Relaxed point defects in InP (P63mc)

Each is one defect in a periodic cell, named by the atoms that it adds and removes. Nearby atoms may have rearranged, and its site needn't be the most stable one. Unless it was free, the lattice is the bulk crystal's, which may come from another functional.

One interstitial Mn atom (In36MnP36, net moment 3.9 μB), relaxed in r2SCAN+rVV10 with the lattice free:
73
Lattice="6.2621 10.8359 0.0255 6.262 -10.8359 -0.0256 0 -0.0322 -13.6641" pbc="T T T"
P 2.11 -1.269 -11.175
P 10.417 -1.269 -11.175
P 6.264 -8.519 -11.131
P 4.194 -4.864 -11.13
P 8.333 -4.864 -11.13
P 6.264 -1.216 -11.13
P 4.204 2.411 -11.145
P 8.323 2.411 -11.145
P 6.264 6.006 -11.109
In 2.161 1.136 -10.358
In 10.366 1.136 -10.358
In 6.264 -6.107 -10.293
In 4.193 -2.453 -10.303
In 8.334 -2.453 -10.303
In 6.264 1.189 -10.267
In 4.174 4.808 -10.266
In 8.353 4.808 -10.266
In 6.264 8.422 -10.293
Mn 6.264 -10.525 -8.105
P 2.207 1.118 -7.781
P 10.32 1.118 -7.781
P 6.264 -6.053 -7.723
P 4.234 -2.471 -7.741
P 8.293 -2.471 -7.741
P 6.264 1.215 -7.706
P 4.183 4.854 -7.705
P 8.344 4.854 -7.705
P 6.264 8.574 -7.707
In 4.195 -4.85 -6.851
In 8.332 -4.85 -6.851
In 6.264 -1.195 -6.861
In 6.264 6.079 -6.862
In 2.239 -1.26 -6.809
In 10.288 -1.26 -6.809
In 4.206 2.458 -6.842
In 8.321 2.458 -6.842
In 6.264 -8.351 -6.702
P 4.181 -4.812 -4.296
P 8.346 -4.812 -4.296
P 2.103 -1.198 -4.275
P 6.264 -1.194 -4.305
P 10.424 -1.198 -4.275
P 4.178 2.425 -4.288
P 8.35 2.425 -4.288
P 6.264 6.035 -4.301
P 6.264 -8.392 -4.192
In 6.264 -5.976 -3.392
In 4.192 -2.408 -3.437
In 8.335 -2.408 -3.437
In 2.108 1.211 -3.419
In 6.264 1.212 -3.45
In 10.419 1.211 -3.419
In 4.18 4.834 -3.431
In 8.347 4.834 -3.431
In 6.264 8.429 -3.435
P 4.194 -2.413 -0.884
P 8.333 -2.413 -0.884
P 2.1 1.21 -0.863
P 6.264 1.209 -0.892
P 10.427 1.21 -0.863
P 4.179 4.837 -0.872
P 8.348 4.837 -0.872
P 6.264 8.438 -0.879
P 6.264 -6.015 -0.847
In 2.101 -1.214 -0.066
In 10.427 -1.214 -0.066
In 6.264 -8.438 -0.038
In 4.174 -4.815 -0.023
In 8.353 -4.815 -0.023
In 6.264 -1.191 -0.027
In 4.191 2.426 -0.04
In 8.336 2.426 -0.04
In 6.264 6.036 -0.012
